Relaxed point defects in C6F5 (Fdd2)

Each is one defect in a periodic cell, named by the atoms that it adds and removes. Nearby atoms may have rearranged, and its site needn't be the most stable one. Unless it was free, the lattice is the bulk crystal's, which may come from another functional.

N in place of one C atom (C71F60N, charge -1), relaxed in HSE06:
132
Lattice="6.6088 0 -9.2314 6.6088 0 9.2314 6.6088 -12.6082 0" pbc="T T T"
F 13.262 -11.303 -7.093
F 6.55 -1.451 -7.129
F 8.56 -6.688 -6.718
F 11.251 -5.824 -6.695
F 10.616 -9.802 -6.169
F 9.361 -2.93 -6.163
C 12.492 -7.523 -5.712
C 11.396 -6.69 -5.691
C 8.387 -5.85 -5.696
C 7.27 -5.043 -5.707
F 11.863 -12.232 -5.043
F 8 -0.645 -4.935
F 13.752 -9.209 -4.679
C 12.708 -8.39 -4.662
C 10.478 -6.702 -4.651
C 9.296 -5.835 -4.65
C 7.027 -4.201 -4.642
F 5.954 -3.423 -4.643
F 11.209 -3.084 -4.174
F 8.848 -9.694 -4.084
C 14.721 -12.317 -3.988
C 15.822 -11.488 -4.02
C 3.945 -1.273 -4.049
C 5.061 -0.464 -4.028
F 6.763 -7.438 -3.664
C 11.826 -8.406 -3.601
C 10.727 -7.576 -3.606
F 13.052 -5.253 -3.618
C 9.026 -4.978 -3.594
C 7.907 -4.172 -3.579
C 13.76 -12.223 -2.995
C 15.993 -10.556 -3.016
C 3.713 -2.125 -2.99
C 5.969 -0.487 -2.982
F 12.017 -9.243 -2.587
F 9.885 -7.65 -2.579
C 5.932 -7.521 -2.627
C 13.897 -5.187 -2.593
F 9.866 -4.898 -2.564
F 7.687 -3.351 -2.554
F 9.826 -1.278 -2.161
F 10.045 -11.422 -2.078
C 13.939 -11.254 -2.02
C 15.054 -10.44 -2.01
C 4.589 -2.16 -1.926
C 5.707 -1.352 -1.93
F 7.297 -9.135 -1.614
C 6.21 -8.379 -1.582
C 13.665 -4.301 -1.561
F 12.611 -3.499 -1.603
F 12.996 -11.062 -1.11
F 15.206 -9.511 -1.069
C 10.646 -1.306 -1.108
C 8.1 -12.225 -1.021
C 9.202 -11.397 -1.049
C 11.735 -0.465 -1.048
F 4.374 -3 -0.912
F 6.553 -1.457 -0.912
F 6.452 -5.102 -0.561
C 5.354 -8.441 -0.499
F 13.328 -7.432 -0.486
F 8.586 -6.737 -0.469
C 14.538 -4.25 -0.493
F 11.213 -5.802 -0.42
F 9.378 -3.021 -0.143
C 10.405 -2.185 -0.075
C 7.198 -12.223 0.036
C 9.437 -10.546 0.011
F 10.478 -9.724 -0.012
C 12.623 -0.484 0.018
F 5.616 -9.269 0.508
C 12.486 -7.49 0.545
C 8.387 -5.889 0.533
C 7.279 -5.072 0.484
F 3.271 -4.955 0.547
F 14.334 -3.384 0.497
F 14.306 -12.286 0.623
F 16.621 -7.771 0.568
C 11.379 -6.672 0.581
F 16.844 -11.456 0.979
C 11.25 -2.206 1.015
F 11.736 -12.056 1.092
C 7.475 -11.372 1.095
C 8.58 -10.547 1.093
C 12.341 -1.366 1.052
F 3.07 -1.128 1.073
F 13.798 -9.142 1.56
C 12.733 -8.362 1.588
C 10.468 -6.702 1.627
C 9.266 -5.86 1.608
C 7.062 -4.25 1.569
F 6.001 -3.462 1.555
F 8.675 -1.157 1.824
C 14.848 -12.365 1.916
C 15.969 -11.464 2.018
F 11.023 -3.056 2.015
C 3.99 -1.219 2.041
C 5.09 -0.387 2.043
F 8.808 -9.726 2.12
F 6.742 -7.485 2.499
F 13.029 -5.08 2.499
C 8.894 -4.982 2.619
N 7.835 -4.219 2.618
C 11.854 -8.406 2.654
C 10.739 -7.59 2.657
C 13.884 -12.208 2.989
C 6.085 -0.454 3.013
C 16.164 -10.627 3.066
C 3.816 -2.124 3.063
F 12.058 -9.253 3.657
F 9.892 -7.703 3.677
F 9.67 -4.89 3.695
C 5.874 -1.388 4.024
C 14.159 -11.374 4.058
C 15.275 -10.582 4.138
C 4.756 -2.195 4.069
F 10.116 -11.59 4.238
F 9.714 -1.251 4.164
F 6.775 -1.547 4.995
F 13.269 -11.295 5.068
F 8.551 -6.899 5.708
F 11.201 -5.874 5.659
F 10.444 -9.754 6.198
F 9.261 -2.926 6.225
C 11.409 -6.736 6.657
C 8.393 -6.009 6.688
F 11.907 -12.202 7.187
F 7.933 -0.469 7.199
C 10.518 -6.791 7.719
C 9.308 -5.959 7.728
C 10.827 -7.658 8.756
C 9.039 -5.068 8.756

N in place of one C atom (C71F60N, charge +1), relaxed in HSE06:
132
Lattice="6.6088 0 -9.2314 6.6088 0 9.2314 6.6088 -12.6082 0" pbc="T T T"
F 13.243 -11.211 -7.147
F 6.553 -1.415 -7.133
F 8.597 -6.75 -6.677
F 11.3 -5.772 -6.635
F 10.529 -9.738 -6.211
F 9.275 -2.846 -6.195
C 12.551 -7.477 -5.675
C 8.414 -5.896 -5.67
C 7.295 -5.092 -5.698
C 11.44 -6.666 -5.646
F 11.882 -12.141 -5.114
F 7.934 -0.47 -5.115
F 13.85 -9.148 -4.668
F 5.964 -3.462 -4.667
C 12.784 -8.364 -4.644
C 10.516 -6.714 -4.614
C 9.317 -5.865 -4.616
C 7.039 -4.239 -4.645
C 14.72 -12.214 -4.114
C 15.832 -11.4 -4.15
F 8.818 -9.654 -4.104
F 11.005 -2.958 -4.099
C 3.996 -1.215 -4.146
C 5.102 -0.393 -4.112
F 6.748 -7.463 -3.674
F 13.076 -5.099 -3.665
C 11.898 -8.416 -3.585
C 10.784 -7.601 -3.581
C 9.028 -5.004 -3.569
C 7.906 -4.203 -3.571
C 13.815 -12.18 -3.062
C 16.079 -10.538 -3.101
C 3.753 -2.079 -3.099
C 6.009 -0.423 -3.061
F 12.107 -9.265 -2.583
F 9.942 -7.705 -2.555
C 5.911 -7.511 -2.639
C 13.904 -5.075 -2.617
F 9.854 -4.911 -2.528
F 7.672 -3.381 -2.548
F 10.053 -11.459 -2.104
F 9.741 -1.184 -2.093
C 14.092 -11.307 -2.021
C 15.209 -10.496 -2.03
C 4.621 -2.115 -2.028
C 5.732 -1.298 -2.021
F 7.237 -9.147 -1.609
C 6.166 -8.366 -1.585
C 13.653 -4.227 -1.558
F 12.587 -3.438 -1.579
C 9.21 -11.411 -1.074
C 10.583 -1.227 -1.064
C 8.102 -12.23 -1.032
F 13.257 -11.206 -0.991
F 15.43 -9.65 -1.025
F 4.413 -2.967 -1.021
F 6.569 -1.403 -0.99
C 11.7 -0.417 -1.029
F 13.389 -7.486 -0.571
F 6.469 -5.118 -0.568
C 5.301 -8.403 -0.508
F 8.593 -6.755 -0.505
F 11.248 -5.848 -0.515
C 14.524 -4.197 -0.487
F 10.508 -9.738 -0.06
C 7.195 -12.198 0.019
C 9.451 -10.542 -0.03
F 9.268 -2.877 -0.015
C 10.339 -2.079 -0.008
C 12.606 -0.444 0.022
C 7.314 -5.082 0.437
F 5.531 -9.236 0.504
F 16.571 -7.691 0.535
C 12.545 -7.528 0.453
C 11.438 -6.71 0.483
C 8.43 -5.91 0.479
F 3.265 -4.912 0.536
F 14.308 -3.362 0.525
F 11.88 -12.131 1.047
F 16.679 -11.451 0.972
C 8.581 -10.5 1.041
F 3.14 -1.147 0.983
F 7.949 -0.487 1.046
C 7.468 -11.317 1.056
C 11.209 -2.119 1.06
C 12.329 -1.314 1.069
F 13.841 -9.176 1.488
C 12.783 -8.387 1.51
C 10.539 -6.74 1.541
C 9.348 -5.888 1.529
C 7.088 -4.233 1.487
F 6.088 -3.421 1.569
C 14.728 -12.22 2.042
C 15.836 -11.402 2.002
F 8.797 -9.639 2.038
C 3.985 -1.2 2.011
C 5.1 -0.388 2.044
F 10.973 -2.971 2.066
F 6.818 -7.375 2.547
F 13.054 -5.147 2.507
N 7.967 -4.245 2.508
C 11.912 -8.424 2.585
C 10.803 -7.606 2.592
C 9.068 -5.018 2.558
C 16.079 -10.536 3.05
C 13.821 -12.189 3.091
C 3.736 -2.062 3.06
C 6.014 -0.431 3.089
F 7.751 -3.401 3.519
F 12.131 -9.262 3.59
F 9.961 -7.676 3.617
F 9.803 -4.861 3.609
F 10.065 -11.447 4.05
C 14.096 -11.316 4.133
C 15.209 -10.5 4.122
C 4.614 -2.112 4.126
C 5.738 -1.312 4.125
F 9.762 -1.183 4.05
F 6.596 -1.444 5.136
F 13.262 -11.221 5.164
F 8.579 -6.735 5.621
F 11.222 -5.842 5.621
F 10.534 -9.744 6.102
F 9.305 -2.885 6.091
C 11.405 -6.7 6.63
C 8.403 -5.893 6.643
F 11.877 -12.172 7.194
F 7.932 -0.491 7.201
C 10.506 -6.726 7.687
C 9.308 -5.876 7.694
C 10.79 -7.596 8.731
C 9.032 -5.009 8.741

O in place of one F atom (C72F59O, charge +1), loosely relaxed in r2SCAN+rVV10:
132
Lattice="6.6088 0 -9.2314 6.6088 0 9.2314 6.6088 -12.6082 0" pbc="T T T"
F 13.263 -11.243 -7.116
F 6.539 -1.413 -7.118
F 8.579 -6.719 -6.707
F 11.275 -5.73 -6.614
F 10.605 -9.712 -6.215
F 9.315 -2.87 -6.212
C 12.642 -7.41 -5.658
C 8.373 -5.87 -5.687
C 7.246 -5.069 -5.708
C 11.412 -6.6 -5.631
F 11.884 -12.136 -5.143
F 7.933 -0.456 -5.137
F 5.915 -3.428 -4.665
F 13.859 -9.173 -4.605
C 12.812 -8.379 -4.571
C 10.482 -6.673 -4.629
C 9.268 -5.845 -4.618
C 6.993 -4.213 -4.647
C 3.976 -1.205 -4.16
C 14.723 -12.204 -4.122
C 15.854 -11.404 -4.144
F 8.908 -9.622 -4.101
F 11.033 -2.965 -4.102
C 5.095 -0.392 -4.128
F 6.785 -7.468 -3.665
C 11.908 -8.44 -3.554
C 10.776 -7.591 -3.594
F 13.029 -5.222 -3.642
C 8.987 -4.981 -3.561
C 7.868 -4.168 -3.569
C 13.811 -12.173 -3.063
C 16.111 -10.551 -3.083
C 3.723 -2.066 -3.102
C 5.998 -0.41 -3.065
F 9.942 -7.705 -2.589
C 5.939 -7.522 -2.622
C 13.89 -5.138 -2.607
F 7.647 -3.312 -2.563
F 12.038 -9.288 -2.538
F 9.836 -4.889 -2.528
F 10.064 -11.439 -2.118
F 9.746 -1.186 -2.128
C 14.105 -11.31 -2.007
C 15.235 -10.507 -2.006
C 4.586 -2.096 -2.018
C 5.703 -1.276 -2.01
F 7.311 -9.126 -1.567
C 13.629 -4.261 -1.568
F 12.556 -3.467 -1.595
C 6.221 -8.352 -1.548
C 9.221 -11.404 -1.073
C 10.589 -1.233 -1.085
C 11.714 -0.428 -1.054
C 8.105 -12.22 -1.047
F 13.259 -11.196 -0.974
F 15.462 -9.658 -0.993
F 4.363 -2.949 -1.007
F 6.542 -1.378 -0.972
F 6.504 -5.108 -0.707
F 13.376 -7.519 -0.592
F 8.625 -6.739 -0.621
F 11.219 -5.923 -0.575
C 5.367 -8.375 -0.456
C 14.511 -4.216 -0.497
F 9.251 -2.879 -0.05
C 7.202 -12.207 0.019
C 9.477 -10.552 -0.01
F 10.539 -9.74 -0.042
C 10.326 -2.084 -0.023
C 12.611 -0.447 0.015
C 8.421 -5.913 0.417
C 7.301 -5.09 0.366
C 12.533 -7.555 0.454
C 11.404 -6.758 0.466
F 3.262 -4.91 0.549
F 14.294 -3.351 0.505
F 5.63 -9.18 0.585
F 16.62 -7.682 0.596
F 16.715 -11.423 0.939
F 11.915 -12.105 1.025
F 3.168 -1.136 0.963
F 7.948 -0.429 1.002
C 7.495 -11.345 1.077
C 8.614 -10.53 1.075
C 11.188 -2.12 1.062
C 12.311 -1.31 1.072
C 7 -4.256 1.433
F 5.934 -3.455 1.388
F 13.875 -9.175 1.522
C 12.795 -8.39 1.528
C 10.493 -6.769 1.525
C 9.289 -5.928 1.503
C 14.75 -12.178 2.017
C 15.873 -11.369 1.981
C 4.017 -1.188 2.001
C 5.132 -0.37 2.033
F 8.837 -9.684 2.092
F 10.949 -2.972 2.074
F 13.005 -5.127 2.489
C 7.82 -4.272 2.545
C 11.922 -8.417 2.606
C 10.79 -7.617 2.594
C 8.948 -5.094 2.572
O 6.896 -7.234 2.713
C 16.137 -10.512 3.037
C 13.853 -12.157 3.087
C 3.769 -2.058 3.05
C 6.043 -0.4 3.09
F 12.152 -9.248 3.633
F 9.95 -7.716 3.631
F 9.743 -5.002 3.637
F 7.565 -3.468 3.582
F 9.74 -1.16 4.03
F 10.099 -11.467 4.055
C 14.152 -11.293 4.141
C 15.274 -10.481 4.121
C 4.641 -2.097 4.127
C 5.76 -1.279 4.136
F 13.326 -11.193 5.19
F 6.608 -1.398 5.165
F 8.556 -6.839 5.647
F 11.21 -5.891 5.6
F 10.581 -9.765 6.135
F 9.269 -2.876 6.096
C 11.413 -6.731 6.631
C 8.398 -5.953 6.65
F 11.906 -12.181 7.157
F 7.926 -0.467 7.165
C 10.519 -6.75 7.703
C 9.311 -5.91 7.704
C 9.026 -5.028 8.746
C 10.836 -7.587 8.773

O in place of one F atom (C72F59O, atomic moments summing to 0.7 μB), loosely relaxed in r2SCAN+rVV10:
132
Lattice="6.6088 0 -9.2314 6.6088 0 9.2314 6.6088 -12.6082 0" pbc="T T T"
F 13.282 -11.223 -7.127
F 6.569 -1.392 -7.138
F 8.563 -6.761 -6.684
F 11.19 -5.818 -6.687
F 10.559 -9.726 -6.204
F 9.27 -2.878 -6.198
C 12.577 -7.507 -5.782
C 11.388 -6.681 -5.689
C 8.383 -5.902 -5.665
C 7.263 -5.092 -5.69
F 11.884 -12.154 -5.153
F 7.943 -0.467 -5.148
F 13.881 -9.186 -4.699
C 12.816 -8.39 -4.663
C 10.505 -6.713 -4.629
C 9.297 -5.874 -4.612
C 7.028 -4.236 -4.626
F 5.959 -3.435 -4.648
C 15.847 -11.4 -4.157
C 3.975 -1.216 -4.155
C 14.727 -12.211 -4.133
F 8.844 -9.641 -4.091
F 10.987 -2.956 -4.082
C 5.097 -0.406 -4.133
F 13.046 -5.173 -3.661
C 11.963 -8.414 -3.595
C 10.824 -7.594 -3.584
F 6.793 -7.447 -3.631
C 9.018 -5.012 -3.552
C 7.899 -4.197 -3.549
C 13.815 -12.184 -3.078
C 16.094 -10.536 -3.102
C 3.724 -2.071 -3.095
C 6.006 -0.428 -3.076
F 12.175 -9.248 -2.566
C 5.934 -7.509 -2.598
C 13.894 -5.106 -2.619
F 10.01 -7.706 -2.538
F 9.866 -4.907 -2.519
F 7.682 -3.345 -2.534
F 10.084 -11.436 -2.127
F 9.74 -1.158 -2.114
C 14.1 -11.315 -2.026
C 15.22 -10.5 -2.027
C 4.597 -2.104 -2.019
C 5.719 -1.292 -2.021
F 7.248 -9.186 -1.581
C 6.179 -8.382 -1.552
C 13.631 -4.241 -1.57
F 12.558 -3.444 -1.6
C 8.115 -12.198 -1.06
C 9.238 -11.392 -1.083
C 10.592 -1.209 -1.076
C 11.711 -0.395 -1.053
F 13.254 -11.209 -0.991
F 15.437 -9.647 -1.013
F 4.377 -2.953 -1.002
F 6.563 -1.393 -0.985
F 13.375 -7.456 -0.582
F 6.431 -5.156 -0.566
C 5.3 -8.428 -0.482
F 8.581 -6.774 -0.517
F 11.223 -5.844 -0.525
C 14.499 -4.199 -0.49
C 7.213 -12.177 0.003
C 9.505 -10.546 -0.019
F 10.582 -9.753 -0.04
F 9.271 -2.873 -0.043
C 10.339 -2.069 -0.021
C 12.62 -0.418 0.004
F 5.505 -9.304 0.512
C 12.531 -7.513 0.463
C 11.408 -6.706 0.494
C 8.404 -5.905 0.496
C 7.286 -5.093 0.468
F 14.269 -3.344 0.52
F 16.553 -7.716 0.562
F 3.242 -4.896 0.564
F 11.892 -12.156 1.001
F 16.694 -11.444 0.957
F 3.132 -1.167 0.959
F 7.937 -0.456 1.005
C 7.511 -11.321 1.063
C 8.642 -10.521 1.065
C 11.213 -2.1 1.055
C 12.333 -1.286 1.057
F 13.864 -9.171 1.489
C 12.792 -8.372 1.516
C 7.031 -4.234 1.522
F 5.956 -3.437 1.5
C 10.506 -6.733 1.556
C 9.307 -5.881 1.557
C 14.725 -12.203 2.023
C 15.845 -11.391 1.995
C 3.981 -1.216 1.997
C 5.102 -0.405 2.022
F 8.89 -9.698 2.094
F 10.993 -2.951 2.07
O 6.725 -7.465 2.458
F 13.022 -5.145 2.505
C 11.926 -8.409 2.598
C 10.801 -7.6 2.608
C 9.018 -5.013 2.608
C 7.898 -4.199 2.602
C 13.817 -12.18 3.081
C 16.098 -10.53 3.05
C 3.73 -2.074 3.055
C 6.009 -0.425 3.082
F 12.156 -9.26 3.611
F 9.86 -4.907 3.648
F 7.674 -3.345 3.616
F 9.969 -7.706 3.653
F 10.095 -11.458 4.042
F 9.731 -1.164 4.04
C 14.106 -11.311 4.133
C 15.227 -10.497 4.128
C 4.6 -2.105 4.133
C 5.72 -1.291 4.135
F 13.266 -11.208 5.171
F 6.561 -1.392 5.174
F 8.593 -6.782 5.635
F 11.252 -5.822 5.651
F 10.553 -9.732 6.106
F 9.261 -2.871 6.119
C 8.408 -5.914 6.646
C 11.425 -6.696 6.66
F 7.927 -0.443 7.148
F 11.886 -12.142 7.16
C 10.513 -6.729 7.715
C 9.311 -5.88 7.708
C 10.793 -7.607 8.76
C 9.015 -5.008 8.754

O in place of one F atom (C144F119O, charge -1), loosely relaxed in r2SCAN+rVV10:
264
Lattice="-13.2176 0 -6.1542 -6.6088 -12.6082 6.1542 -6.6088 12.6082 6.1542" pbc="T T T"
C -14.091 -1.295 -5.094
F -15.429 -2.965 -4.088
F -13.248 -1.403 -4.058
F -13.155 1.379 -4.042
F -15.872 2.857 -3.129
C -14.99 5.9 -2.622
F -16.566 -4.911 -2.515
F -16.7 -1.164 -2.116
F -11.884 -0.461 -2.066
F -14.552 0.456 -2.072
F -9.728 1.151 -2.109
C -8.613 -2.111 -2.025
C -7.493 -1.298 -2.02
C -12.792 -4.235 -1.561
F -13.86 -3.432 -1.586
F -12.532 3.444 -1.625
C -13.618 4.261 -1.636
C -15.881 5.882 -1.551
C -17.092 6.719 -1.533
C -15.848 -1.213 -1.078
C -14.727 -0.401 -1.053
C -11.711 0.407 -1.052
C -10.589 1.214 -1.08
F -8.833 -2.964 -1.011
F -6.65 -1.4 -0.982
F -6.563 1.393 -0.981
F -17.6 2.949 -1.005
F -13.057 -7.462 -0.576
F -13.367 7.483 -0.59
F -17.877 -6.794 -0.492
F -15.211 -5.855 -0.515
C -10.799 -5.014 -0.48
C -11.92 -4.2 -0.484
C -14.46 4.223 -0.54
C -15.582 5.027 -0.489
F -11.213 5.853 -0.525
C -17.391 7.588 -0.484
C -18.516 8.397 -0.484
C -19.219 -12.175 0.012
C -16.937 -10.542 -0.011
F -15.856 -9.753 -0.032
F -17.17 -2.867 -0.042
C -16.098 -2.07 -0.019
C -13.819 -0.422 0.005
C -12.621 0.431 0.004
C -10.343 2.076 -0.024
F -9.266 2.869 -0.042
C -13.905 -7.519 0.466
C -15.031 -6.716 0.505
C -18.046 -5.918 0.517
C -19.164 -5.108 0.485
F -12.141 -3.349 0.532
F -14.212 3.357 0.481
C -7.279 5.093 0.466
C -8.398 5.906 0.495
C -11.407 6.708 0.487
C -12.53 7.519 0.452
F -18.738 9.249 0.537
F -9.956 -4.911 0.558
F -16.436 4.891 0.562
F -16.554 7.702 0.56
F -10.094 -1.164 0.961
F -18.491 -0.45 1.002
F -5.279 -0.465 1.01
F -7.943 0.458 1.012
F -3.129 1.148 0.959
F -16.338 1.163 0.959
F -16.698 11.444 0.96
C -18.929 -11.315 1.072
C -17.798 -10.512 1.076
C -15.224 -2.104 1.056
C -1.994 -2.109 1.054
C -14.104 -1.29 1.057
C -12.337 1.301 1.055
C -11.216 2.113 1.051
F -12.572 -9.174 1.495
C -13.647 -8.376 1.523
C -19.408 -4.241 1.532
C -6.183 -4.235 1.52
F -20.475 -3.431 1.503
F -7.252 -3.432 1.493
F -19.18 3.431 1.502
F -5.958 3.431 1.496
C -20.25 4.232 1.524
C -7.027 4.233 1.521
C -12.781 8.373 1.513
F -13.849 9.18 1.488
C -15.936 -6.738 1.565
C -17.133 -5.886 1.566
C -9.306 5.881 1.553
C -10.506 6.732 1.552
C -9.241 -1.215 1.998
C -21.331 -0.402 2.024
C -8.12 -0.405 2.028
C -18.313 0.409 2.022
C -5.102 0.4 2.028
C -17.19 1.218 1.994
C -3.98 1.207 1.998
C -15.846 11.391 1.996
F -17.539 -9.705 2.108
F -15.441 -2.954 2.073
F -13.261 -1.394 2.097
F -13.177 1.4 2.095
F -10.994 2.962 2.069
O -19.656 -7.454 2.37
F -6.426 -7.463 2.522
F -21.841 -5.801 2.54
F -13.388 -5.147 2.496
F -13.031 5.15 2.507
F -4.637 5.835 2.549
F -20.007 7.46 2.502
F -6.773 7.453 2.503
C -14.512 -8.412 2.603
C -15.638 -7.604 2.617
F -11.242 -6.771 2.559
F -8.579 -5.842 2.568
C -17.417 -5.016 2.614
C -4.192 -5.014 2.603
C -18.535 -4.203 2.606
C -5.314 -4.201 2.599
C -21.12 4.199 2.603
C -7.899 4.199 2.598
C -22.243 5.009 2.607
C -9.02 5.012 2.603
F -17.855 5.839 2.551
F -15.19 6.768 2.557
C -10.797 7.597 2.605
C -11.918 8.408 2.597
F -9.265 -9.74 3.033
F -10.565 -2.871 3.033
F -15.866 2.87 3.036
F -17.168 9.735 3.035
C -12.616 -12.185 3.083
C -10.336 -10.538 3.057
C -22.701 -2.072 3.055
C -9.492 -2.073 3.056
C -20.42 -0.424 3.079
C -7.211 -0.428 3.085
C -19.222 0.429 3.079
C -6.012 0.423 3.083
C -16.939 2.075 3.053
C -3.725 2.068 3.054
C -16.096 10.533 3.054
C -13.815 12.179 3.083
C -20.425 -7.507 3.381
C -12.541 -5.095 3.538
C -13.889 5.092 3.536
C -19.152 7.513 3.536
C -5.915 7.51 3.541
F -14.281 -9.261 3.62
C -7.283 -7.519 3.559
C -8.402 -6.708 3.586
C -11.42 -5.907 3.575
F -5.537 -3.351 3.613
F -18.749 -3.338 3.615
F -20.896 3.35 3.619
F -7.679 3.347 3.613
F -23.085 4.906 3.645
F -9.861 4.906 3.643
C -15.012 5.9 3.565
C -18.031 6.702 3.565
C -4.793 6.7 3.569
F -9.957 7.7 3.648
F -12.144 9.26 3.613
F -16.458 -7.706 3.667
F -16.567 -4.905 3.651
F -16.698 -1.156 4.039
F -22.953 1.172 4.037
F -9.731 1.165 4.039
F -10.08 11.448 4.039
C -12.33 -11.317 4.135
C -11.209 -10.504 4.133
C -21.827 -2.107 4.13
C -8.62 -2.109 4.133
C -20.707 -1.293 4.131
C -7.499 -1.296 4.137
F -11.882 -0.455 4.084
F -14.546 0.463 4.086
C -18.934 1.295 4.132
C -5.72 1.292 4.132
C -17.813 2.108 4.129
C -4.598 2.105 4.132
F -5.982 -9.202 4.57
C -7.044 -8.389 4.609
C -9.313 -6.736 4.64
C -10.514 -5.884 4.634
C -12.792 -4.233 4.592
F -13.86 -3.426 4.561
F -12.567 3.434 4.573
C -13.64 4.233 4.594
C -15.922 5.874 4.623
C -17.122 6.725 4.623
C -6.171 8.367 4.596
F -7.245 9.171 4.573
F -22.047 -2.951 5.148
F -8.841 -2.959 5.147
C -15.844 -1.211 5.074
C -14.723 -0.401 5.102
C -24.925 0.413 5.105
C -11.705 0.406 5.102
C -23.804 1.22 5.078
C -10.584 1.216 5.075
F -17.591 2.954 5.149
C -9.228 11.396 5.078
F -10.99 -9.657 5.15
F -19.865 -1.392 5.17
F -6.657 -1.398 5.175
F -19.775 1.397 5.172
F -6.564 1.397 5.171
F -13.037 -7.463 5.581
F -15.179 -5.837 5.635
F -6.809 -5.177 5.609
F -6.44 5.138 5.58
F -11.245 5.838 5.633
F -8.592 6.755 5.63
F -13.395 7.462 5.581
C -7.924 -8.443 5.679
C -9.035 -7.613 5.688
C -10.802 -5.011 5.682
C -11.924 -4.198 5.67
C -14.511 4.197 5.671
C -15.633 5.008 5.675
F -17.165 -2.868 6.11
C -16.093 -2.071 6.131
C -10.334 2.073 6.134
F -9.262 2.872 6.113
F -10.548 9.734 6.11
C -9.477 10.535 6.133
C -13.813 -0.425 6.159
C -12.614 0.428 6.159
C -7.2 12.187 6.166
F -7.741 -9.344 6.648
C -7.285 5.089 6.619
C -8.408 5.897 6.649
C -11.423 6.702 6.649
C -12.543 7.513 6.618
F -9.891 -7.725 6.71
F -9.963 -4.902 6.717
F -12.145 -3.341 6.681
F -14.286 3.348 6.688
F -16.476 4.905 6.714
F -10.089 -1.158 7.116
F -16.342 1.161 7.116
C -15.22 -2.108 7.207
C -14.099 -1.294 7.211
F -18.492 -0.46 7.163
F -21.154 0.454 7.163
F -7.939 0.463 7.161
C -12.328 1.295 7.212
C -11.207 2.107 7.211
C -9.314 5.874 7.708
C -10.514 6.725 7.706
F -15.439 -2.96 8.221
F -13.257 -1.396 8.249
C -9.233 -1.212 8.152
C -21.333 -0.408 8.18
C -18.316 0.402 8.181
C -17.195 1.212 8.153
F -13.172 1.396 8.249
F -10.986 2.955 8.227
F -10.557 -2.865 9.187
F -11.89 -0.446 10.237
F -14.545 0.465 10.245
C -14.718 -0.399 11.263

One F vacancy (C72F59, charge +1), loosely relaxed in r2SCAN+rVV10:
131
Lattice="6.6088 0 -9.2314 6.6088 0 9.2314 6.6088 -12.6082 0" pbc="T T T"
F 13.241 -11.211 -7.148
F 6.562 -1.4 -7.138
F 8.583 -6.729 -6.747
F 11.201 -5.751 -6.615
F 10.577 -9.752 -6.166
F 9.279 -2.879 -6.196
C 12.515 -7.457 -5.7
C 11.376 -6.747 -5.737
C 8.401 -5.887 -5.727
C 7.291 -5.073 -5.736
F 11.893 -12.157 -5.159
F 7.935 -0.449 -5.161
F 13.801 -9.192 -4.732
C 12.862 -8.251 -4.666
C 7.048 -4.232 -4.652
F 5.996 -3.429 -4.66
C 10.424 -6.817 -4.649
C 9.292 -5.923 -4.634
C 15.836 -11.377 -4.17
C 3.986 -1.218 -4.16
C 14.72 -12.195 -4.145
F 8.856 -9.668 -4.063
F 10.986 -2.964 -4.084
C 5.106 -0.407 -4.139
F 6.797 -7.452 -3.672
F 13.035 -5.156 -3.659
C 9.007 -5.062 -3.553
C 7.91 -4.226 -3.555
C 12.029 -8.262 -3.516
C 10.825 -7.575 -3.549
C 13.818 -12.178 -3.081
C 16.089 -10.52 -3.107
C 3.735 -2.074 -3.097
C 6.012 -0.423 -3.078
F 12.242 -9.167 -2.562
C 5.945 -7.508 -2.633
C 13.893 -5.097 -2.626
F 10.007 -7.72 -2.506
F 9.851 -4.996 -2.526
F 7.688 -3.387 -2.54
F 10.093 -11.447 -2.105
F 9.731 -1.169 -2.117
C 14.105 -11.31 -2.023
C 15.222 -10.491 -2.024
C 4.606 -2.105 -2.018
C 5.725 -1.288 -2.019
F 7.286 -9.149 -1.589
C 6.209 -8.359 -1.57
C 13.64 -4.239 -1.568
F 12.565 -3.447 -1.586
C 8.114 -12.21 -1.058
C 9.232 -11.394 -1.077
C 10.585 -1.222 -1.083
C 11.707 -0.412 -1.06
F 13.259 -11.206 -0.992
F 15.445 -9.644 -1.008
F 4.386 -2.952 -1.001
F 6.571 -1.39 -0.986
F 13.384 -7.445 -0.565
F 6.421 -5.167 -0.563
C 5.345 -8.384 -0.487
F 8.566 -6.799 -0.514
F 11.214 -5.854 -0.512
C 14.515 -4.198 -0.492
C 7.203 -12.188 0
C 9.47 -10.525 -0.022
F 10.534 -9.717 -0.047
F 9.27 -2.885 -0.045
C 10.337 -2.081 -0.023
C 12.615 -0.434 0
F 5.59 -9.205 0.547
C 12.534 -7.514 0.473
C 11.403 -6.716 0.504
C 8.377 -5.948 0.512
C 7.261 -5.13 0.484
F 3.262 -4.905 0.547
F 14.292 -3.349 0.523
F 16.599 -7.68 0.554
F 11.893 -12.151 1.005
F 16.702 -11.441 0.971
F 3.133 -1.161 0.962
F 7.937 -0.444 0.999
C 7.48 -11.315 1.053
C 8.591 -10.487 1.05
C 11.208 -2.115 1.057
C 12.327 -1.299 1.058
F 13.877 -9.162 1.501
C 12.796 -8.376 1.526
C 7.013 -4.261 1.536
F 5.953 -3.449 1.505
C 10.497 -6.756 1.564
C 9.286 -5.92 1.57
C 14.728 -12.202 2.024
C 15.852 -11.395 2.007
C 3.985 -1.213 1.997
C 5.107 -0.403 2.023
F 8.787 -9.617 2.053
F 10.987 -2.965 2.071
F 13.04 -5.091 2.474
C 11.926 -8.426 2.605
C 10.797 -7.623 2.615
C 9.004 -5.043 2.619
C 7.885 -4.225 2.613
C 13.822 -12.186 3.086
C 16.109 -10.547 3.075
C 3.737 -2.071 3.056
C 6.012 -0.427 3.085
F 12.16 -9.278 3.615
F 9.854 -4.929 3.647
F 7.672 -3.365 3.619
F 9.958 -7.739 3.653
F 10.08 -11.427 4.028
F 9.741 -1.169 4.039
C 14.113 -11.326 4.148
C 4.605 -2.108 4.137
C 5.726 -1.293 4.142
C 15.237 -10.515 4.151
F 13.271 -11.223 5.183
F 6.567 -1.398 5.178
F 8.592 -6.767 5.615
F 11.252 -5.842 5.603
F 10.552 -9.726 6.105
F 9.276 -2.875 6.115
C 11.43 -6.701 6.623
C 8.41 -5.903 6.629
F 11.884 -12.159 7.155
F 7.946 -0.467 7.159
C 10.524 -6.722 7.683
C 9.321 -5.876 7.686
C 10.825 -7.581 8.742
C 9.029 -5.01 8.74
